Relaxed point defects in LaPt (P63/mmc)

Each is one defect in a periodic cell, named by the atoms that it adds and removes. Nearby atoms may have rearranged, and its site needn't be the most stable one. Unless it was free, the lattice is the bulk crystal's, which may come from another functional.

One La vacancy (La23Pt24), relaxed in r2SCAN:
47
Lattice="-9.2569 0 0 4.6285 -8.0167 0 0 0 17.2185" pbc="T T T"
Pt -2.257 -3.975 0.063
Pt 2.257 -3.975 0.063
Pt 0 -0.066 0.063
La 0 -5.358 1.435
La -6.931 -1.33 1.435
La -2.326 -1.33 1.435
Pt -2.257 -3.975 2.807
Pt 2.257 -3.975 2.807
Pt 0 -0.066 2.807
Pt -4.628 0 2.884
La -2.403 -6.629 4.177
La 2.403 -6.629 4.177
La -4.628 -2.775 4.177
La 0 -2.672 4.262
Pt -4.628 -7.994 5.716
Pt -6.923 -4.02 5.716
Pt -2.334 -4.02 5.716
Pt -4.628 0 5.653
La 0 -5.366 7.118
La -6.924 -1.325 7.118
La -2.333 -1.325 7.118
La -4.628 -5.344 7.183
Pt -2.311 -4.006 8.598
Pt 2.311 -4.006 8.598
Pt -4.628 0 8.578
Pt 0 -0.004 8.598
La -2.303 -6.687 10.044
La 2.303 -6.687 10.044
La -4.628 -2.659 10.044
La 0 -2.672 10.044
Pt -2.311 -4.006 11.49
Pt 2.311 -4.006 11.49
Pt -4.628 0 11.51
Pt 0 -0.004 11.49
La -4.628 -5.344 12.906
La 0 -5.366 12.971
La -6.924 -1.325 12.971
La -2.333 -1.325 12.971
Pt -4.628 -7.994 14.373
Pt -6.923 -4.02 14.373
Pt -2.334 -4.02 14.373
Pt -4.628 0 14.435
La 0 -2.672 15.827
La -2.403 -6.629 15.911
La 2.403 -6.629 15.911
La -4.628 -2.775 15.911
Pt -4.628 0 17.204

One Pt vacancy (La24Pt23), relaxed in r2SCAN:
47
Lattice="-9.2569 0 0 4.6285 -8.0167 0 0 0 17.2185" pbc="T T T"
Pt -2.314 -4.008 0
Pt 2.314 -4.008 0
Pt -4.628 0 0
La 0 -5.344 1.409
La -4.628 -5.349 1.47
La -6.947 -1.334 1.47
La -2.31 -1.334 1.47
Pt -6.932 -4.002 2.87
Pt -2.325 -4.002 2.87
Pt -4.628 -0.012 2.87
Pt 0 0 2.86
La -2.326 -6.687 4.298
La 2.326 -6.687 4.298
La -4.628 -2.672 4.317
La 0 -2.659 4.298
Pt 0 -8.015 5.737
Pt -2.313 -4.009 5.737
Pt 2.313 -4.009 5.737
Pt 0 0 5.769
La -4.628 -5.342 7.174
La 0 -5.344 7.168
La -6.941 -1.337 7.174
La -2.316 -1.337 7.174
Pt -2.314 -4.008 8.609
Pt 2.314 -4.008 8.609
Pt -4.628 0 8.609
Pt 0 0 8.609
La -2.312 -6.68 10.045
La 2.312 -6.68 10.045
La 0 -2.674 10.045
La -4.628 -2.672 10.051
Pt 0 0 11.449
Pt -6.941 -4.008 11.482
Pt -2.316 -4.008 11.482
Pt -4.628 -0.002 11.482
La -4.628 -5.358 12.921
La 0 -5.344 12.901
La -6.954 -1.33 12.921
La -2.303 -1.33 12.921
Pt 0 -8.004 14.348
Pt -2.303 -4.015 14.348
Pt 2.303 -4.015 14.348
Pt 0 0 14.359
La -2.318 -6.683 15.749
La 2.318 -6.683 15.749
La 0 -2.668 15.749
La -4.628 -2.672 15.809
